Relaxed structures: amorphous Al70Mg14B8Si8 oxide

A learned potential made each cell by melting and quenching, and DFT then relaxed it at 0 K.

A cell of the glass, with its volume free (Al29B3Mg6O60Si3), relaxed in r2SCAN+rVV10:
101
Lattice="10.2047 0 0 0 10.2047 0 0 0 10.2047" pbc="T T T"
Si 5.232 0.729 0.302
O 6.149 3.849 0.394
Al 9.226 1.326 0.521
Al 2.199 1.48 0.541
O 3.996 6.846 0.534
O 5.623 9.386 0.51
O 1.152 4.562 0.838
Mg 7.129 6.053 1.012
O 3.119 3.291 1.145
O 8.178 7.695 1.089
Al 7.731 3.334 1.292
O 8.611 4.877 1.257
O 0.569 8.152 1.301
O 0.544 1.707 1.424
O 5.479 1.645 1.586
B 2.166 4.105 1.735
Al 4.904 3.372 1.781
Mg 2.017 9.211 1.908
O 2.909 0.731 1.988
O 8.274 1.672 1.964
Si 4.36 6.82 2.149
Al 10.147 4.872 2.162
O 5.938 7.282 2.181
Al 9.439 7.752 2.284
O 4.505 5.251 2.661
O 6.78 3.62 2.917
O 3.405 7.922 2.862
O 1.84 4.469 2.993
O 10.042 6.33 3.09
Mg 6.813 1.438 3.237
Al 10.16 1.962 3.191
O 9.511 3.62 3.246
Al 3.045 1.493 3.535
O 4.197 2.888 3.458
Al 6.741 8.265 3.488
O 8.502 8.434 3.591
O 1.21 9.442 3.736
O 6.152 9.859 3.787
O 1.541 2.226 4.133
Al 8.031 4.115 4.129
Al 4.737 4.394 4.258
Al 2.697 8.744 4.346
O 9.199 1.108 4.391
O 3.579 0.17 4.582
Mg 9.725 9.479 4.673
O 8.208 5.794 4.752
O 1.6 7.078 4.808
O 6.152 7.203 4.792
Al 1.854 3.849 4.913
Al 10.126 6.26 4.885
Al 5.236 0.36 5.117
O 5.97 1.943 5.099
O 6.164 4.792 5.334
O 3.451 4.639 5.418
B 6.96 6.184 5.367
O 0.431 4.691 5.506
O 8.218 3.191 5.611
O 3.465 7.947 5.755
B 2.422 7.05 5.878
Al 8.787 1.406 6.104
Al 6.528 3.123 6.338
O 9.784 7.228 6.389
O 8.702 9.766 6.38
Mg 5.202 7.837 6.572
O 5.474 9.825 6.668
O 2.351 3.038 6.783
O 7.172 6.795 6.8
Mg 9.397 4.024 7.005
O 10.169 2.046 7.059
O 2.142 6.447 7.05
Al 8.447 8.192 7.158
O 7.43 1.751 7.321
Al 3.742 4.251 7.257
O 2.136 0.404 7.461
Si 1.501 1.884 7.554
O 5.205 3.264 7.58
O 4.706 6.021 7.63
Al 6.614 0.287 7.8
O 7.416 4.329 7.934
Al 0.474 6.677 7.892
Al 6.419 5.765 8.078
O 0.15 5.011 8.386
O 7.207 8.966 8.379
Al 3.157 6.626 8.629
O 4.033 8.365 8.625
O 9.393 7.8 8.744
O 2.921 4.823 8.818
Al 3 9.84 8.761
Al 6.817 2.941 8.969
O 1.592 7.454 9.097
O 1.494 2.396 9.182
O 6.213 1.215 9.294
Al 1.371 4.204 9.32
O 6.483 6.786 9.523
O 3.795 0.947 9.741
Al 8.103 8.554 9.821
O 8.384 2.633 9.881
Al 5.181 7.911 9.941
Al 0.498 8.677 9.861
O 1.768 9.915 10.047
O 9.245 9.924 10.049

A cell of the glass, with its volume free (Al28B4Mg5O59Si3), relaxed in r2SCAN+rVV10:
99
Lattice="10.2848 0 0 0 10.2848 0 0 0 10.2848" pbc="T T T"
Al 5.984 5.993 0.115
Al 5.201 1.89 0.234
Al 3.618 4.877 0.158
O 3.809 3.036 0.411
O 7.41 5.049 0.37
O 6.31 7.704 0.374
O 8.707 7.854 0.441
Al 8.706 0.479 0.591
O 2.989 9.601 0.563
Al 0.127 8.086 0.692
O 1.47 1.82 1.239
Mg 7.243 3.314 1.335
O 4.889 5.44 1.34
O 10.181 9.777 1.296
O 8.761 2.076 1.543
O 2.292 4.761 1.489
Al 7.477 8.318 1.664
Al 2.644 3.033 1.811
O 7.487 10.068 1.828
O 5.652 1.789 1.893
Si 3.49 9.168 2.032
O 0.617 7.09 2.08
Al 0.899 0.445 2.319
O 3.25 7.594 2.334
O 5.009 9.455 2.334
B 9.58 2.405 2.561
Al 2.152 6.2 2.632
O 9.834 3.731 2.804
Al 6.092 0.44 2.992
Al 5.343 5.27 3.033
O 2.437 10.144 3.004
O 6.634 4.042 3.083
O 8.262 7.755 3.129
O 10.122 1.418 3.408
O 2.821 2.507 3.473
O 3.677 5.173 3.633
Al 10.014 7.397 3.611
O 5.822 6.771 3.765
B 6.236 3.044 3.962
O 6.948 1.855 4.147
Mg 3.936 7.151 4.236
O 0.203 8.957 4.249
Si 10.055 4.346 4.291
O 9.677 5.881 4.41
O 1.888 6.734 4.374
Al 7.06 7.816 4.411
O 4.596 0.615 4.495
Al 2.877 0.973 4.461
O 6.414 9.472 4.571
O 5.116 3.335 4.709
Al 3.24 3.791 4.774
O 1.329 4.234 4.824
Mg 8.67 1.423 5.063
O 9.093 3.472 5.301
B 0.374 9.71 5.343
B 5.167 9.798 5.315
O 4.2 8.657 5.392
O 1.788 10.074 5.679
Al 1.685 5.782 5.905
O 7.861 7.451 5.894
O 2.982 2.189 5.966
Mg 5.091 1.936 6.063
O 9.634 10.228 6.055
O 3.288 4.895 6.344
Al 2.819 8.77 6.443
O 5.288 0.098 6.654
O 5.764 6.154 6.755
Al 9.676 3.713 6.944
O 1.881 7.315 6.856
O 0.196 2.177 7.101
Si 6.957 7.117 7.145
O 0.544 5.044 7.201
O 7.458 1.378 7.375
Al 1.92 2.142 7.376
O 5.469 3.309 7.419
Al 4.749 4.916 7.401
Mg 9.288 0.668 7.873
O 6.499 8.492 7.945
Al 6.37 0.024 8.08
O 8.333 3.992 8.06
Al 6.967 2.872 8.202
O 3.345 8.734 8.168
O 7.873 6.638 8.472
O 2.206 0.884 8.64
Al 2.149 7.474 8.621
O 1.741 3.24 8.879
Al 1.12 4.876 8.9
O 4.904 5.309 9.157
O 5.038 0.555 9.303
O 2.507 5.879 9.301
Al 3.445 10.076 9.258
Al 8.547 5.228 9.372
O 0.852 8.149 9.445
Al 7.565 8.21 9.42
O 7.827 9.981 9.352
O 9.801 1.258 9.627
Al 1.129 1.797 9.798
O 6.669 2.573 9.872
O 10.121 5.157 9.939

A cell of the glass, with its volume free (Al29B3Mg6O62Si4), relaxed in r2SCAN+rVV10:
104
Lattice="10.5722 0 0 0 10.5722 0 0 0 10.5722" pbc="T T T"
O 4.735 0.009 0.317
O 0.055 6.831 0.326
O 10.252 9.388 0.298
Al 0.158 0.52 0.358
O 7.48 10.107 0.533
Si 6.995 3.723 0.605
O 5.373 4.112 0.637
Al 1.082 8.216 0.579
Al 8.639 8.674 0.579
O 3.123 2.489 0.723
Al 9.185 5.841 0.876
O 1.78 0.151 1.004
O 7.427 5.243 0.998
Al 5.602 5.858 1.129
O 7.341 2.518 1.524
O 3.839 6.271 1.534
O 9.537 0.917 1.593
Al 7.647 0.88 1.92
O 8.49 7.473 1.89
O 5.353 8.537 1.857
Si 4.996 10.131 1.916
O 9.913 4.814 2.098
O 1.571 8.284 2.261
Al 2.785 3.104 2.423
O 1.741 4.496 2.37
O 6.088 0.449 2.674
B 0.473 4.907 2.804
Al 1.958 9.948 2.766
O 3.688 10.434 2.795
B 9.758 0.718 2.915
O 5.822 6.099 2.933
O 4.455 3.229 3.01
Mg 2.483 6.507 3.078
Si 5.234 7.641 3.226
O 0.394 0.381 3.44
O 8.558 0.786 3.556
O 2.363 1.929 3.637
Al 8.191 7.616 3.605
Al 5.156 4.585 3.792
O 0.575 5.66 3.983
O 3.867 7.846 4.007
Mg 4.274 1.481 4.067
O 6.519 8.211 4.108
O 9.165 8.97 4.068
O 1.876 9.479 4.548
O 3.786 5.325 4.601
Al 1.142 1.501 4.82
O 6.488 4.086 4.756
O 8.389 6.361 4.779
Al 0.157 9.092 4.919
Al 8.409 10.423 5.123
O 0.002 2.716 5.185
Al 10.022 6.018 5.304
Al 3.141 8.835 5.636
O 7.341 1.121 5.706
Al 6.555 2.646 5.716
O 0.258 7.534 5.763
Al 6.134 8.322 5.892
O 10.023 10.365 5.928
O 4.913 1.944 5.968
O 4.771 9.441 5.998
Mg 7.211 5.402 6.09
Si 3.981 6.011 6.063
O 5.519 6.662 6.13
O 2.092 1.193 6.266
O 2.877 7.175 6.323
O 7.549 9.268 6.364
Al 0.01 3.41 6.741
O 9.6 4.905 6.66
Mg 5.941 0.22 6.797
O 2.025 9.241 7.125
Mg 3.343 2.464 7.212
O 7.07 3.45 7.208
O 3.715 4.911 7.195
Al 1.194 7.697 7.305
O 1.562 3.478 7.603
Mg 9.254 9.626 7.597
Al 1.626 0.263 7.678
O 7.382 5.898 7.996
O 9.539 2.755 8.061
Al 2.26 4.932 8.219
O 1.091 6.189 8.215
O 10.291 8.182 8.249
O 10.523 0.541 8.386
Al 8.417 4.382 8.354
Al 6.243 2.61 8.529
O 6.404 0.876 8.62
O 6.174 8.779 8.718
O 4.562 2.899 8.838
O 2.727 0.851 8.893
B 10.2 1.848 8.869
Al 6.765 7.149 9.07
Al 10.122 6.693 9.177
O 7.356 3.413 9.634
O 9.371 5.149 9.646
O 3.031 5.075 9.81
Al 6.198 10.146 9.773
O 8.287 7.539 9.889
O 10.553 2.063 10.137
O 5.376 6.649 10.121
O 2.483 8.025 10.127
Al 3.954 3.657 10.265
Al 3.543 6.716 10.424
Al 3.085 0.841 10.565

A cell of the glass, with its volume free (Al29B3Mg6O60Si3), relaxed in r2SCAN+rVV10:
101
Lattice="10.4731 0 0 0 10.4731 0 0 0 10.4731" pbc="T T T"
Al 8.591 5.445 0.002
O 10.319 6.017 0.129
O 4.728 10.1 0.153
Si 5.433 5.894 0.305
O 2.294 8.29 0.273
O 7.869 10.092 0.421
Al 7.434 1.407 0.493
O 10.41 9.84 0.602
Al 1.686 10.136 0.618
O 4.742 7.337 0.652
O 1.807 1.594 0.958
O 2.21 5.624 0.976
O 8.491 7.776 1.289
B 5.225 10.32 1.403
O 5.271 4.816 1.474
Al 0.685 5.23 1.633
Al 9.011 9.402 1.647
O 6.035 0.895 1.734
Al 3.542 8.176 1.705
O 8.527 4.984 1.767
O 8.102 2.19 2.031
O 0.333 3.542 2.158
O 2.278 9.687 2.244
O 4.839 9.4 2.402
Al 1.686 2.394 2.482
Al 8.795 6.598 2.506
Al 9.07 3.533 2.63
O 0.055 6.363 2.829
Al 4.649 4.023 2.881
O 3.026 3.3 3.114
O 3.32 7.327 3.211
Al 6.847 1.568 3.271
O 9.109 9.854 3.27
B 1.755 10.141 3.429
O 1.383 0.996 3.576
O 5.86 2.962 3.575
O 7.873 6.827 3.937
Mg 1.45 7.287 3.925
Al 5.272 9.353 4.179
O 6.608 10.464 4.23
O 9.404 4.102 4.364
O 4.439 4.948 4.48
O 1.785 5.31 4.503
O 1.593 9.263 4.465
Al 4.12 6.693 4.638
O 8.084 1.805 4.67
Al 8.388 10.378 4.767
Al 2.817 3.869 4.995
Al 0.129 5.277 4.986
O 5.464 7.799 4.988
O 10.145 7.014 5.211
Si 8.565 7.297 5.291
O 4.051 9.963 5.318
Mg 0.791 1.097 5.467
Mg 5.57 3.447 5.457
O 3.923 2.485 5.561
O 1.345 2.955 5.619
Al 8.615 3.132 5.645
O 9.672 0.19 5.939
O 2.871 7.257 5.865
O 8.16 8.777 5.851
O 7.275 4.216 6.016
Al 2.53 9.033 6.043
Al 3.827 0.955 6.277
B 6.969 5.428 6.538
O 7.885 6.463 6.567
O 2.194 0.423 6.677
O 0.442 5.23 6.797
Mg 6.32 7.877 6.843
O 3.021 4.715 6.918
O 5.709 5.812 6.933
Al 1.941 6.192 7.009
O 9.58 2.875 7.08
O 0.947 8.66 7.064
Al 0.831 3.556 7.165
Al 9.741 9.424 7.198
O 5.473 3.335 7.619
O 4.812 0.859 7.843
Al 4.522 4.782 7.851
O 3.321 9.032 7.987
Al 1.694 9.95 8.146
O 0.076 0.117 8.41
O 5.762 8.522 8.623
O 8.693 8.966 8.611
O 2.13 6.601 8.674
Si 5.123 2.254 8.762
Al 9.495 2.836 8.878
O 0.907 2.949 8.855
Al 4.649 9.873 8.87
Mg 3.84 7.456 9.217
O 8.641 4.212 9.339
O 3.705 2.751 9.364
O 4.623 5.569 9.382
O 2.368 0.306 9.536
Al 9.342 10.306 9.665
O 6.278 1.951 9.776
Al 2.169 2.076 9.778
O 8.904 1.554 9.86
Mg 7.309 8.28 9.962
O 6.983 6.241 10.301
Al 1.481 6.691 10.265

A cell of the glass, with its volume free (Al29B3Mg6O60Si3), relaxed in r2SCAN+rVV10:
101
Lattice="10.4175 0 0 0 10.4175 0 0 0 10.4175" pbc="T T T"
Al 4.421 9.48 0.24
O 2.993 0.025 0.265
O 7.17 7.123 0.328
O 0.534 0.963 0.438
Al 9.998 2.424 0.399
B 8.204 6.226 0.655
Mg 9.699 9.819 0.745
O 4.892 2.386 0.775
O 4.406 7.838 0.859
B 1.25 8.084 1.102
O 1.464 6.777 1.247
Al 4.618 4.098 1.366
Al 1.864 0.381 1.509
O 5.357 10.187 1.561
Si 5.655 1.337 1.845
O 7.224 1.576 1.767
O 8.466 5.647 1.853
O 1.374 9.123 1.997
O 9.499 2.664 2.075
Mg 5.764 8.282 2.252
O 3.189 4.443 2.351
Al 1.858 5.561 2.396
Al 9.218 4.299 2.699
O 5.683 4.616 2.674
O 9.329 10.165 2.751
Al 8.504 1.332 2.912
O 7.493 7.912 3.028
O 1.926 1.087 3.074
O 0.472 4.709 3.128
O 5.142 1.625 3.395
Mg 7.163 5.993 3.49
Al 4.243 5.312 3.708
O 2.546 6.289 3.842
O 5.215 6.862 3.794
Al 8.791 8.711 3.784
O 8.074 4.248 3.984
O 10.364 7.989 3.999
Mg 0.86 9.823 3.966
O 5.111 9.155 4.153
Mg 6.302 3.192 4.416
O 7.881 1.392 4.499
Al 4.881 0.409 4.673
Al 2.14 1.726 4.696
B 5.36 7.918 4.668
Al 0.867 4.35 4.83
Al 1.371 7.257 4.786
O 4.665 4.282 5.063
O 2.259 3.404 5.305
O 2.007 8.769 5.29
O 3.318 0.679 5.427
O 0.735 0.909 5.436
O 8.209 9.185 5.447
O 9.987 3.396 5.5
O 8.13 6.242 5.535
O 0.707 5.868 5.666
Al 8.503 4.506 5.801
O 5.859 7.664 5.948
Al 7.646 0.456 5.998
O 5.845 0.802 6.046
O 7.098 3.556 6.243
Al 7.648 7.706 6.304
Al 3.551 4.459 6.441
Al 10.279 1.961 6.534
O 3.447 6.213 6.501
Al 2.642 9.802 6.51
O 4.171 9.13 7.076
O 8.773 1.358 7.156
Al 4.476 7.392 7.187
Al 0.476 5.715 7.386
O 9.435 4.733 7.522
Al 5.269 0.077 7.712
Al 6.215 3.504 7.684
O 7.112 10.146 7.672
O 4.467 3.647 7.764
O 1.816 4.65 7.892
O 0.899 2.17 7.993
O 0.398 7.301 7.985
O 1.62 9.643 8.018
O 7.713 7.633 8.086
O 3.863 0.992 8.285
O 5.312 6.809 8.632
Al 7.889 1.173 8.749
O 6.221 1.99 8.671
O 7.06 4.61 8.753
Si 1.404 8.211 8.804
Si 1.477 3.431 8.889
Mg 2.076 0.817 9.109
Al 8.831 4.25 9.092
Al 6.978 6.332 9.072
O 2.826 7.514 9.104
Al 7.237 9.055 9.064
Al 4.378 2.431 9.183
O 5.547 9.521 9.345
O 8.681 2.534 9.648
O 2.681 2.772 9.722
O 8.837 5.79 9.946
O 8.326 10.179 9.872
O 0.314 3.842 9.992
Al 4.124 6.671 9.981
O 0.671 8.548 10.287
O 4.4 5.032 10.381

A cell of the glass, with its volume free (Al28B4Mg5O59Si3), relaxed in r2SCAN+rVV10:
99
Lattice="10.3254 0 0 0 10.3254 0 0 0 10.3254" pbc="T T T"
O 9.351 3.681 0.069
O 1.022 5.411 0.223
Al 4.932 7.121 0.212
O 8.594 6.359 0.301
Mg 0.75 8.878 0.387
O 5.032 1.7 0.518
O 3.377 6.64 0.89
O 2.136 1.686 1.046
Al 3.673 2.692 1.009
O 7.657 9.26 1.015
O 7.389 1.199 1.304
O 7.115 3.864 1.275
Al 10.222 6.094 1.375
Al 7.736 7.573 1.357
O 6.118 6.92 1.559
O 0.935 7.508 1.757
B 7.795 0.038 1.881
Al 6.063 2.508 1.869
O 0.425 10.08 1.949
Al 8.687 3.391 2.164
Al 2.572 7.209 2.33
Al 1.003 1.346 2.38
O 4.523 3.314 2.378
O 9.306 5.107 2.492
O 10.226 2.663 2.673
O 8.928 7.592 2.675
O 4.012 8.124 2.791
Al 9.773 9.177 3.081
O 8.303 10.178 3.145
Al 5.61 6.899 3.306
O 5.407 0.719 3.443
O 7.429 2.711 3.369
O 2.179 6.032 3.56
Al 4.583 9.54 3.712
O 1.848 1.506 3.913
O 7.062 5.894 3.909
Al 8.785 6.219 3.872
Mg 1.05 3.402 4.174
O 4.712 5.667 4.232
O 5.957 8.428 4.213
Al 6.547 1.635 4.421
O 0.322 9.076 4.591
Si 3.173 5.602 4.729
O 9.943 5.253 4.879
O 3.348 9.496 4.983
O 2.785 4.052 5.114
Al 6.381 4.743 5.094
O 5.702 3.066 5.239
Al 2.244 0.542 5.304
O 8.522 7.714 5.252
Al 7.135 8.937 5.419
B 9.352 4.252 5.565
O 7.146 0.444 5.657
Al 4.071 3.052 5.825
O 10.218 3.18 5.841
O 8.046 4.278 5.913
Si 9.942 8.378 5.872
O 3.603 1.424 6.141
O 3.11 6.559 6.077
Mg 4.208 8.246 6.279
O 1.011 0.944 6.537
O 5.939 5.569 6.608
O 0.523 7.305 6.592
O 6.083 8.586 6.807
O 9.314 9.417 6.915
Si 0.024 2.074 7.092
Al 1.852 6.571 7.331
Al 7.353 0.883 7.39
Mg 7.787 5.558 7.399
O 4.106 3.685 7.494
O 8.857 1.741 7.572
Al 4.103 0.808 7.724
O 3.53 9.422 7.799
O 5.759 1.094 8.083
Al 5.311 4.865 8.086
O 0.777 2.962 8.305
O 1.922 5.083 8.262
Al 6.626 8.511 8.443
Al 2.641 3.355 8.474
O 9.486 5.668 8.5
O 7.736 7.194 8.518
Al 9.418 9.623 8.638
O 2.922 1.601 8.738
O 2.436 7.521 8.709
O 7.659 9.971 8.725
O 6.861 4.448 8.786
B 2.881 8.811 8.858
O 4.558 5.967 9.215
B 8.978 6.878 9.181
Al 0.194 4.431 9.292
O 9.798 8.041 9.412
O 0.284 0.211 9.485
O 5.475 8.597 9.747
Al 1.869 0.806 9.866
Al 2.748 5.638 9.901
O 2.569 9.476 10.019
Mg 6.232 0.379 10.138
O 3.109 3.869 10.112
Al 7.827 4.482 10.188
